Relaxed structures from a DFT study of OH on Se's site in free-standing monolayer 1T-SnSe2

They can include metastable forms and reference structures, such as a clean host or a free molecule. Learned potentials proposed many of the starting structures, and made any amorphous part.

A slab (HOSe71Sn36, charge -2, net moment 1 μB), relaxed in r2SCAN+rVV10:
109
Lattice="22.8928 0 0 -11.4464 19.8258 0 0 0 19" pbc="T T F"
Se 1.875 1.095 7.789
Se 20.97 1.094 7.779
Se -0.023 4.385 7.79
Se 3.875 4.445 7.824
Se 19.034 4.429 7.848
Se 11.441 17.583 7.849
Se 5.746 1.11 7.917
Se 17.116 1.097 7.914
Se 7.636 4.397 7.942
Se 15.228 4.395 7.946
Se -1.946 7.713 7.921
Se 1.925 7.727 7.918
Se 5.714 7.722 7.942
Se 9.509 14.299 7.947
Se -7.648 17.594 7.919
Se 7.599 17.585 7.913
Se 9.516 1.095 7.978
Se 13.347 1.103 7.978
Se 11.445 4.408 7.979
Se 9.55 7.718 7.97
Se 13.329 7.707 7.971
Se 17.165 7.721 7.953
Se -3.835 11.002 7.98
Se -0.006 11.017 7.975
Se 3.797 11.003 7.977
Se 7.628 11.018 7.978
Se 11.43 11 7.971
Se 15.259 11.017 7.981
Se -5.748 14.311 7.98
Se -1.908 14.319 7.992
Se 1.878 14.31 7.988
Se 5.72 14.315 7.977
Se 13.36 14.312 7.953
Se -3.819 17.623 7.975
Se -0.023 17.607 7.988
Se 3.802 17.62 7.971
Sn 22.864 0.002 9.303
Sn 1.94 3.325 9.256
Sn 20.966 3.283 9.3
Sn 3.804 -0.002 9.462
Sn 5.718 3.304 9.481
Sn 17.162 3.3 9.486
Sn -0.01 6.603 9.463
Sn 3.81 6.608 9.481
Sn 7.625 6.608 9.531
Sn 15.253 6.603 9.537
Sn 19.069 6.59 9.492
Sn -1.917 9.903 9.546
Sn 1.893 9.906 9.544
Sn 11.435 13.218 9.536
Sn -5.739 16.522 9.546
Sn 5.706 16.516 9.54
Sn 9.529 16.523 9.486
Sn 13.331 16.529 9.492
Sn -3.831 19.821 9.544
Sn 3.8 19.818 9.54
Sn 7.605 19.814 9.455
Sn 9.529 3.303 9.554
Sn 13.346 3.301 9.553
Sn 11.438 6.606 9.555
Sn 5.715 9.91 9.554
Sn 9.53 9.912 9.555
Sn 13.344 9.91 9.556
Sn 17.159 9.904 9.556
Sn -3.829 13.212 9.569
Sn -0.014 13.211 9.57
Sn 3.801 13.211 9.566
Sn 7.621 13.217 9.553
Sn 15.246 13.217 9.556
Sn -1.923 16.517 9.57
Sn 1.892 16.515 9.568
Sn -0.015 19.821 9.567
O -0.087 2.149 10.253
Se 3.689 2.238 10.996
Se 19.192 2.215 11.007
Se -1.878 5.362 11.007
Se 1.874 5.384 10.996
Se -9.653 18.831 11.007
Se 9.605 18.825 11.007
Se 7.567 2.2 11.109
Se 11.444 2.213 11.144
Se 15.286 2.194 11.108
Se 5.668 5.48 11.075
Se 9.531 5.508 11.131
Se 13.342 5.497 11.13
Se 17.205 5.482 11.088
Se -3.813 8.753 11.112
Se -0.002 8.774 11.104
Se 3.779 8.759 11.109
Se 7.625 8.808 11.131
Se 11.429 8.803 11.135
Se 15.263 8.806 11.134
Se -5.753 12.103 11.143
Se -1.909 12.097 11.144
Se 1.882 12.089 11.142
Se 5.729 12.114 11.143
Se 9.52 12.118 11.13
Se 13.349 12.125 11.133
Se -3.836 15.432 11.145
Se -0.022 15.408 11.15
Se 3.82 15.429 11.142
Se 7.634 15.447 11.108
Se -7.681 15.453 11.112
Se 11.438 15.468 11.089
Se -5.758 18.746 11.103
Se -1.948 18.722 11.142
Se 1.917 18.729 11.142
Se 5.722 18.728 11.096
H -0.107 2.136 11.221

A slab (HOSe71Sn36, charge +1), relaxed in HSE06:
109
Lattice="22.9362 0 0 -11.4681 19.8634 0 0 0 19" pbc="T T F"
Se 18.988 4.487 7.725
Se 1.959 1.077 7.805
Se 21.063 1.11 7.829
Se 0.014 4.378 7.828
Se 5.759 1.098 7.906
Se 9.567 1.101 7.942
Se 13.38 1.103 7.936
Se 17.199 1.105 7.884
Se 3.841 4.418 7.863
Se 7.65 4.416 7.92
Se 11.453 4.416 7.93
Se 15.245 4.424 7.884
Se -1.914 7.727 7.883
Se 1.917 7.713 7.912
Se 5.732 7.725 7.93
Se 9.548 7.731 7.932
Se 13.356 7.738 7.916
Se 17.171 7.76 7.884
Se -3.822 11.036 7.935
Se 0.008 11.029 7.943
Se 7.64 11.039 7.947
Se 11.459 11.04 7.933
Se 15.282 11.048 7.93
Se -5.727 14.339 7.942
Se 9.556 14.349 7.931
Se 13.381 14.342 7.921
Se -7.629 17.638 7.906
Se -3.809 17.649 7.943
Se 11.474 17.639 7.864
Se 3.832 17.653 7.944
Se 7.659 17.658 7.913
Se 3.824 11.03 7.954
Se -1.901 14.34 7.954
Se 1.92 14.341 7.96
Se 5.74 14.348 7.954
Se 0.011 17.651 7.955
Sn 20.871 3.4 9.133
Sn 0.058 0.016 9.347
Sn 1.928 3.253 9.346
Sn 19.115 0.003 9.435
Sn 17.156 3.322 9.408
Sn -0.002 6.619 9.434
Sn 19.081 6.656 9.407
Sn -7.606 19.841 9.441
Sn 15.29 -0.001 9.489
Sn 5.74 3.308 9.458
Sn 9.553 3.311 9.499
Sn 13.362 3.315 9.486
Sn 3.822 6.597 9.467
Sn 7.642 6.622 9.49
Sn 11.456 6.626 9.491
Sn 15.267 6.635 9.454
Sn -1.91 9.933 9.488
Sn 1.912 9.926 9.506
Sn 5.734 9.925 9.508
Sn 9.551 9.935 9.501
Sn 13.369 9.94 9.491
Sn 17.19 9.945 9.486
Sn -7.648 13.246 9.499
Sn -3.816 13.239 9.511
Sn 0.006 13.239 9.521
Sn 3.827 13.24 9.523
Sn 7.652 13.247 9.509
Sn 11.466 13.245 9.491
Sn -9.552 16.549 9.459
Sn -5.718 16.542 9.499
Sn -1.9 16.547 9.518
Sn 1.918 16.55 9.521
Sn 5.74 16.556 9.507
Sn 9.578 16.567 9.469
Sn -3.805 19.855 9.499
Sn 0.006 19.86 9.511
O 0.255 2.061 10.311
Se 19.215 2.262 10.902
Se -1.907 5.403 10.901
Se 3.758 2.19 10.985
Se 15.324 2.221 11.031
Se 1.837 5.387 10.976
Se 5.708 5.494 11.038
Se 13.385 5.522 11.042
Se 17.218 5.509 10.976
Se -3.818 8.793 11.03
Se -0.011 8.783 11.04
Se 15.29 8.822 11.042
Se 11.476 15.484 11.039
Se -9.574 18.825 10.986
Se -5.736 18.762 11.049
Se 5.768 18.793 11.041
Se 9.633 18.89 10.977
Se 7.619 2.206 11.051
Se 11.471 2.211 11.066
Se 9.546 5.517 11.059
Se 3.799 8.779 11.057
Se 7.638 8.819 11.066
Se 11.465 8.83 11.059
Se -5.736 12.135 11.066
Se -1.909 12.12 11.072
Se 1.912 12.123 11.081
Se 5.738 12.137 11.078
Se 13.375 12.149 11.059
Se 9.561 12.15 11.066
Se -3.82 15.445 11.076
Se 0.008 15.445 11.085
Se -7.657 15.473 11.052
Se 3.837 15.457 11.081
Se 7.676 15.495 11.058
Se -1.906 18.76 11.076
Se 1.929 18.768 11.072
H 0.276 2.049 11.275

A slab (HOSe71Sn36, net moment 1 μB), relaxed in HSE06:
109
Lattice="22.9362 0 0 -11.4681 19.8634 0 0 0 19" pbc="T T F"
Se 3.943 4.484 7.734
Se 1.86 1.114 7.819
Se 20.983 1.081 7.788
Se -0.017 4.365 7.819
Se 5.75 1.108 7.89
Se 9.544 1.103 7.946
Se 13.372 1.103 7.948
Se 17.159 1.103 7.903
Se 7.687 4.411 7.893
Se 11.479 4.415 7.94
Se 15.28 4.406 7.928
Se 19.086 4.42 7.864
Se -1.934 7.723 7.923
Se 1.923 7.737 7.889
Se 9.584 7.741 7.926
Se 13.379 7.735 7.947
Se 17.21 7.731 7.946
Se 5.752 7.763 7.892
Se 3.816 11.026 7.944
Se 7.651 11.045 7.939
Se 11.476 11.031 7.946
Se 5.729 14.341 7.946
Se 9.544 14.342 7.927
Se 13.388 14.351 7.946
Se -7.659 17.639 7.923
Se 3.801 17.645 7.947
Se 7.623 17.621 7.902
Se 11.459 17.631 7.864
Se -3.828 11.021 7.975
Se -0.014 11.029 7.959
Se 15.294 11.038 7.969
Se -5.75 14.35 7.976
Se -1.918 14.343 7.979
Se 1.886 14.342 7.965
Se -3.836 17.648 7.96
Se -0.017 17.638 7.966
Sn 2.059 3.396 9.139
Sn 22.874 0.015 9.335
Sn 21.005 3.251 9.334
Sn 3.813 0.004 9.441
Sn 5.774 3.317 9.416
Sn -0.002 6.612 9.44
Sn 3.847 6.654 9.416
Sn 7.607 19.842 9.435
Sn 9.57 3.313 9.497
Sn 13.38 3.309 9.507
Sn 17.194 3.304 9.461
Sn 7.663 6.632 9.464
Sn 11.476 6.624 9.503
Sn 15.293 6.619 9.504
Sn 19.114 6.593 9.481
Sn -1.914 9.921 9.524
Sn 1.905 9.929 9.499
Sn 5.742 9.943 9.495
Sn 9.563 9.939 9.502
Sn 13.382 9.934 9.519
Sn 17.2 9.922 9.532
Sn -3.831 13.238 9.547
Sn -0.01 13.236 9.538
Sn 3.812 13.237 9.519
Sn 7.644 13.245 9.505
Sn 11.466 13.247 9.503
Sn 15.281 13.247 9.532
Sn -1.922 16.548 9.538
Sn 1.897 16.545 9.527
Sn 5.715 16.542 9.5
Sn -5.745 16.557 9.525
Sn 9.547 16.551 9.46
Sn 13.355 16.569 9.481
Sn -3.829 19.86 9.501
Sn -0.011 19.858 9.521
Sn 3.803 19.854 9.501
O -0.261 2.055 10.303
Se 3.716 2.275 10.912
Se 1.916 5.393 10.911
Se 7.61 2.22 11.041
Se 19.178 2.2 10.983
Se -1.856 5.371 10.983
Se 5.704 5.501 10.984
Se 17.233 5.482 11.049
Se 3.816 8.793 11.04
Se 11.452 15.495 11.048
Se 5.726 18.756 11.048
Se 9.582 18.82 10.983
Se -9.657 18.882 10.983
Se 11.463 2.22 11.076
Se 15.315 2.203 11.055
Se 9.555 5.516 11.053
Se 13.378 5.509 11.071
Se -3.802 8.775 11.076
Se 0.009 8.789 11.054
Se 7.643 8.83 11.052
Se 11.466 8.828 11.071
Se 15.292 8.824 11.086
Se -5.751 12.13 11.103
Se -1.907 12.114 11.101
Se 1.9 12.112 11.085
Se 5.742 12.129 11.075
Se 9.548 12.143 11.069
Se 13.376 12.143 11.085
Se -0.009 15.445 11.099
Se -7.682 15.496 11.076
Se -3.843 15.467 11.102
Se 3.819 15.453 11.082
Se 7.653 15.473 11.054
Se -5.764 18.788 11.055
Se -1.941 18.764 11.086
Se 1.912 18.755 11.083
H -0.289 2.038 11.266

A slab (HOSe71Sn36, charge +1), relaxed in r2SCAN+rVV10:
109
Lattice="22.8928 0 0 -11.4464 19.8258 0 0 0 19" pbc="T T F"
Se 1.921 1.093 7.789
Se 20.987 1.097 7.791
Se 0.005 4.406 7.791
Se 3.863 4.426 7.821
Se 19.036 4.43 7.818
Se 11.453 17.573 7.822
Se 5.74 1.1 7.899
Se 17.166 1.102 7.9
Se 7.652 4.405 7.918
Se 11.453 4.402 7.946
Se 15.253 4.406 7.92
Se -1.909 7.714 7.9
Se 1.92 7.713 7.898
Se 5.739 7.717 7.917
Se 9.55 7.709 7.936
Se 13.356 7.71 7.938
Se 17.165 7.719 7.92
Se 0.006 11.013 7.948
Se 3.823 11.013 7.949
Se 7.637 11.011 7.943
Se 11.453 11.005 7.937
Se 15.269 11.011 7.946
Se 5.729 14.313 7.949
Se 9.541 14.302 7.917
Se 13.365 14.302 7.919
Se -7.621 17.609 7.899
Se -3.807 17.618 7.948
Se 3.82 17.619 7.948
Se 7.635 17.61 7.899
Se 9.548 1.099 7.951
Se 13.358 1.099 7.952
Se -3.812 11.012 7.952
Se -5.716 14.312 7.951
Se -1.901 14.315 7.964
Se 1.913 14.315 7.962
Se 0.006 17.62 7.963
Sn 1.926 3.304 9.279
Sn 20.969 3.313 9.269
Sn -11.438 19.811 9.281
Sn 0.007 6.62 9.443
Sn -7.61 19.814 9.441
Sn 7.625 19.815 9.442
Sn 5.729 3.308 9.458
Sn 9.544 3.304 9.521
Sn 13.36 3.304 9.522
Sn 17.174 3.308 9.46
Sn 3.828 6.6 9.457
Sn 7.641 6.607 9.5
Sn 11.452 6.606 9.519
Sn 15.263 6.608 9.502
Sn 19.076 6.603 9.459
Sn -5.72 9.909 9.523
Sn -1.902 9.913 9.518
Sn 1.914 9.913 9.515
Sn 5.732 9.907 9.518
Sn 9.545 9.909 9.518
Sn 13.359 9.91 9.519
Sn -7.628 13.214 9.521
Sn -3.809 13.214 9.538
Sn 0.006 13.215 9.541
Sn 3.821 13.214 9.535
Sn 7.64 13.213 9.519
Sn 11.453 13.21 9.5
Sn -5.714 16.516 9.517
Sn -1.9 16.517 9.541
Sn 1.913 16.517 9.541
Sn 5.727 16.516 9.516
Sn 9.552 16.515 9.458
Sn 13.354 16.516 9.459
Sn -3.806 19.821 9.516
Sn 0.006 19.822 9.538
Sn 3.818 19.821 9.518
O 0.014 2.193 10.242
Se 3.696 2.205 10.976
Se 19.211 2.208 10.975
Se -1.845 5.389 10.974
Se 1.856 5.389 10.976
Se -9.6 18.827 10.977
Se 9.615 18.828 10.976
Se 7.589 2.204 11.079
Se 11.452 2.203 11.107
Se 15.315 2.204 11.081
Se 5.699 5.486 11.051
Se 9.533 5.503 11.093
Se 13.371 5.504 11.095
Se 17.206 5.487 11.052
Se -3.79 8.765 11.081
Se 0.006 8.771 11.073
Se 3.802 8.764 11.077
Se 7.63 8.799 11.092
Se 11.452 8.809 11.098
Se 15.274 8.799 11.095
Se -5.72 12.111 11.108
Se -1.901 12.101 11.112
Se 1.915 12.1 11.11
Se 5.732 12.11 11.104
Se 9.55 12.123 11.092
Se 13.355 12.123 11.094
Se -3.819 15.422 11.111
Se 0.007 15.416 11.12
Se 3.833 15.422 11.11
Se -7.653 15.456 11.079
Se 7.665 15.455 11.078
Se 11.453 15.452 11.051
Se -5.748 18.739 11.072
Se -1.912 18.727 11.111
Se 1.924 18.727 11.112
Se 5.761 18.739 11.073
H 0.014 2.192 11.211

A slab (HOSe71Sn36, charge +1), relaxed in rev-vdW-DF2:
109
Lattice="23.0873 0 0 -11.5437 19.9942 0 0 0 19" pbc="T T F"
Se 1.931 1.105 7.767
Se 21.154 1.104 7.768
Se -0.001 4.449 7.766
Se 3.897 4.471 7.791
Se 19.191 4.469 7.795
Se 11.543 17.716 7.797
Se 5.785 1.111 7.877
Se 9.623 1.11 7.934
Se 13.463 1.11 7.935
Se 17.301 1.111 7.879
Se 7.714 4.446 7.895
Se 11.544 4.441 7.926
Se 15.374 4.445 7.898
Se -1.933 7.786 7.875
Se 1.931 7.787 7.874
Se 5.784 7.79 7.895
Se 9.626 7.779 7.916
Se 13.462 7.778 7.917
Se 17.304 7.789 7.897
Se -3.851 11.111 7.932
Se -0.001 11.113 7.929
Se 3.85 11.112 7.932
Se 7.695 11.109 7.926
Se 11.543 11.101 7.917
Se 15.392 11.108 7.926
Se -5.771 14.437 7.933
Se -1.924 14.441 7.948
Se 1.923 14.441 7.949
Se 5.77 14.437 7.935
Se 9.613 14.423 7.899
Se 13.473 14.423 7.898
Se -7.691 17.76 7.878
Se -3.844 17.77 7.931
Se 0 17.772 7.949
Se 3.843 17.77 7.933
Se 7.689 17.759 7.88
Sn 1.946 3.344 9.268
Sn 21.144 3.342 9.273
Sn 11.542 19.972 9.275
Sn -0.001 6.682 9.439
Sn -7.682 19.985 9.442
Sn 7.68 19.985 9.444
Sn 7.699 -0.002 9.522
Sn 11.543 -0.001 9.546
Sn 5.774 3.34 9.455
Sn 9.62 3.335 9.525
Sn 13.467 3.335 9.526
Sn 17.313 3.34 9.459
Sn 3.856 6.663 9.455
Sn 7.7 6.667 9.501
Sn 11.544 6.665 9.522
Sn 15.387 6.667 9.503
Sn 19.232 6.662 9.457
Sn -1.925 10.001 9.519
Sn 1.924 10.001 9.519
Sn 5.774 9.996 9.523
Sn 9.62 9.996 9.522
Sn 13.467 9.996 9.523
Sn 17.312 9.995 9.524
Sn -3.848 13.33 9.544
Sn -0.001 13.331 9.549
Sn 3.847 13.33 9.545
Sn 7.698 13.328 9.526
Sn 11.543 13.324 9.504
Sn 15.388 13.328 9.526
Sn -5.769 16.659 9.522
Sn 5.768 16.659 9.524
Sn 9.625 16.656 9.461
Sn 13.461 16.656 9.459
Sn 3.843 19.992 9.524
Sn -1.924 16.661 9.55
Sn 1.922 16.661 9.551
O -0.006 2.22 10.254
Se 3.721 2.231 10.995
Se 19.365 2.229 10.998
Se -1.867 5.441 10.995
Se 1.868 5.441 10.993
Se -9.69 18.988 10.998
Se 9.689 18.987 10.999
Se 7.646 2.228 11.105
Se 11.543 2.226 11.137
Se 15.44 2.228 11.107
Se 5.742 5.537 11.072
Se 17.345 5.537 11.075
Se 9.608 5.554 11.12
Se 13.479 5.555 11.121
Se -3.829 8.841 11.104
Se 0 8.849 11.097
Se 3.828 8.841 11.103
Se 7.69 8.876 11.119
Se 11.543 8.886 11.125
Se 15.397 8.876 11.12
Se -5.776 12.216 11.136
Se -1.925 12.205 11.141
Se 1.924 12.205 11.141
Se 5.775 12.215 11.136
Se 9.625 12.227 11.122
Se 13.462 12.228 11.122
Se -7.726 15.59 11.107
Se -3.86 15.556 11.142
Se 3.858 15.556 11.144
Se 7.724 15.589 11.108
Se 11.544 15.584 11.077
Se -5.805 18.902 11.1
Se -1.936 18.89 11.143
Se 1.933 18.89 11.144
Se 5.803 18.901 11.102
H -0.01 2.221 11.234
Se -0.001 15.55 11.153

A slab (HOSe71Sn36, net moment 1 μB), relaxed in r2SCAN+rVV10:
109
Lattice="22.8928 0 0 -11.4464 19.8258 0 0 0 19" pbc="T T F"
Se 1.896 1.101 7.786
Se 20.983 1.1 7.788
Se -0.006 4.396 7.786
Se 3.854 4.428 7.832
Se 19.026 4.427 7.831
Se 11.439 17.568 7.831
Se 5.741 1.107 7.907
Se 17.14 1.106 7.91
Se 7.64 4.397 7.935
Se 15.241 4.395 7.933
Se -1.932 7.722 7.905
Se 1.921 7.723 7.907
Se 5.72 7.723 7.935
Se 17.161 7.721 7.93
Se 9.519 14.306 7.933
Se 13.36 14.305 7.929
Se -7.633 17.596 7.905
Se 7.62 17.595 7.91
Se 9.53 1.103 7.964
Se 13.353 1.103 7.966
Se 11.441 4.402 7.964
Se 9.544 7.713 7.955
Se 13.336 7.712 7.953
Se -3.823 11.005 7.958
Se -0.004 11.015 7.958
Se 3.812 11.005 7.965
Se 7.625 11.011 7.964
Se 11.439 10.997 7.953
Se 15.255 11.01 7.957
Se -5.735 14.317 7.958
Se -1.904 14.32 7.972
Se 1.896 14.32 7.975
Se 5.724 14.317 7.966
Se -3.817 17.619 7.957
Se -0.004 17.611 7.975
Se 3.807 17.618 7.962
Sn 1.914 3.308 9.281
Sn 20.967 3.307 9.281
Sn 11.44 19.809 9.281
Sn -0.006 6.615 9.447
Sn -7.629 19.818 9.447
Sn 5.714 3.306 9.472
Sn 9.531 3.303 9.538
Sn 13.35 3.303 9.538
Sn 17.167 3.306 9.473
Sn 3.812 6.6 9.472
Sn 7.626 6.606 9.519
Sn 11.44 6.605 9.537
Sn 15.254 6.606 9.515
Sn 19.069 6.6 9.469
Sn -1.912 9.911 9.524
Sn 1.901 9.911 9.527
Sn 5.719 9.907 9.538
Sn 9.533 9.909 9.537
Sn 13.348 9.909 9.533
Sn 17.163 9.907 9.531
Sn -3.821 13.214 9.545
Sn 7.628 13.214 9.538
Sn 11.44 13.212 9.515
Sn 15.253 13.214 9.53
Sn -5.727 16.518 9.524
Sn 5.716 16.518 9.531
Sn 9.539 16.518 9.472
Sn 13.343 16.518 9.469
Sn -3.821 19.821 9.527
Sn 3.809 19.821 9.531
Sn 7.617 19.817 9.451
Sn -0.006 13.214 9.551
Sn 3.81 13.214 9.552
Sn -1.913 16.518 9.551
Sn 1.902 16.518 9.555
Sn -0.006 19.822 9.552
O -0.006 2.2 10.245
Se 3.681 2.22 10.987
Se 19.201 2.221 10.989
Se -1.868 5.383 10.986
Se 1.855 5.382 10.987
Se -9.627 18.821 10.986
Se 9.616 18.822 10.989
Se 7.577 2.203 11.092
Se 11.441 2.212 11.124
Se 15.304 2.204 11.094
Se 5.677 5.48 11.067
Se 9.529 5.5 11.112
Se 13.353 5.5 11.111
Se 17.205 5.482 11.065
Se -3.802 8.766 11.087
Se -0.007 8.78 11.082
Se 3.789 8.765 11.092
Se 7.62 8.807 11.112
Se 11.442 8.809 11.114
Se 15.263 8.808 11.107
Se -5.74 12.106 11.117
Se -1.908 12.095 11.12
Se 1.894 12.095 11.124
Se 5.728 12.106 11.124
Se 9.533 12.118 11.111
Se 13.351 12.118 11.107
Se -3.834 15.43 11.12
Se -0.007 15.416 11.131
Se 3.821 15.431 11.126
Se -7.663 15.455 11.087
Se 7.653 15.456 11.094
Se 11.442 15.463 11.065
Se -5.754 18.734 11.082
Se -1.933 18.723 11.124
Se 1.92 18.724 11.126
Se 5.742 18.735 11.087
H -0.008 2.198 11.214

A slab (HOSe71Sn36, net moment 1 μB), relaxed in rev-vdW-DF2:
109
Lattice="23.0873 0 0 -11.5437 19.9942 0 0 0 19" pbc="T T F"
Se 1.921 1.112 7.763
Se 21.166 1.111 7.763
Se 0 4.439 7.764
Se 3.897 4.471 7.803
Se 19.189 4.471 7.803
Se 11.543 17.716 7.804
Se 5.798 1.117 7.882
Se 9.616 1.114 7.941
Se 13.472 1.114 7.942
Se 17.289 1.117 7.884
Se 7.713 4.435 7.906
Se 11.544 4.441 7.937
Se 15.374 4.435 7.907
Se -1.944 7.794 7.884
Se 1.943 7.794 7.883
Se 5.774 7.793 7.906
Se 9.633 7.782 7.926
Se 13.455 7.782 7.927
Se 17.313 7.793 7.907
Se -3.849 11.101 7.941
Se 0 11.112 7.939
Se 3.849 11.101 7.941
Se 7.695 11.108 7.937
Se 11.544 11.093 7.926
Se 15.393 11.108 7.937
Se -5.777 14.441 7.941
Se 5.777 14.441 7.942
Se 9.605 14.429 7.907
Se 13.482 14.429 7.906
Se -7.689 17.745 7.882
Se 7.689 17.745 7.884
Se -3.843 17.769 7.938
Se 3.843 17.769 7.94
Se -1.915 14.445 7.955
Se 1.915 14.445 7.956
Se 0 17.761 7.955
Sn 1.942 3.341 9.276
Sn 21.144 3.342 9.275
Sn 11.544 19.975 9.277
Sn 0 6.676 9.448
Sn -7.685 19.987 9.447
Sn 7.685 19.987 9.448
Sn 5.771 3.337 9.467
Sn 9.619 3.334 9.535
Sn 13.468 3.334 9.535
Sn 17.316 3.337 9.469
Sn 3.852 6.661 9.468
Sn 7.698 6.665 9.513
Sn 11.544 6.665 9.532
Sn 15.389 6.666 9.513
Sn 19.235 6.661 9.469
Sn -1.923 9.998 9.53
Sn 1.923 9.998 9.53
Sn 5.774 9.994 9.535
Sn 9.62 9.996 9.532
Sn 13.467 9.996 9.532
Sn 17.313 9.995 9.535
Sn 7.699 13.328 9.535
Sn 11.544 13.326 9.513
Sn 15.389 13.328 9.535
Sn -5.77 16.661 9.529
Sn 5.77 16.661 9.53
Sn 9.625 16.66 9.469
Sn 13.462 16.659 9.468
Sn -3.846 19.992 9.529
Sn 3.846 19.992 9.53
Sn 11.544 -0.001 9.553
Sn -3.848 13.329 9.553
Sn 0 13.33 9.557
Sn 3.848 13.329 9.553
Sn -1.923 16.661 9.557
Sn 1.923 16.661 9.557
O 0.001 2.217 10.257
Se 3.722 2.243 11.007
Se 19.366 2.244 11.007
Se -1.88 5.432 11.007
Se 1.88 5.431 11.007
Se -9.702 18.981 11.007
Se 9.703 18.982 11.008
Se 7.648 2.226 11.114
Se 11.543 2.236 11.146
Se 15.439 2.227 11.115
Se 5.733 5.531 11.085
Se 9.617 5.55 11.131
Se 17.354 5.531 11.086
Se 13.47 5.55 11.131
Se -3.829 8.841 11.115
Se 3.829 8.841 11.114
Se 0 8.858 11.108
Se 7.691 8.885 11.131
Se 11.544 8.886 11.134
Se 15.396 8.885 11.131
Se -5.785 12.211 11.146
Se 5.785 12.211 11.147
Se 9.618 12.222 11.131
Se 13.469 12.222 11.131
Se -7.724 15.589 11.114
Se -3.86 15.566 11.15
Se 7.725 15.589 11.115
Se 11.544 15.595 11.086
Se -5.795 18.896 11.107
Se -1.943 18.886 11.15
Se 5.795 18.896 11.109
H -0.001 2.215 11.237
Se -1.917 12.2 11.151
Se 1.917 12.2 11.151
Se 0 15.55 11.16
Se 3.86 15.565 11.151
Se 1.943 18.886 11.151
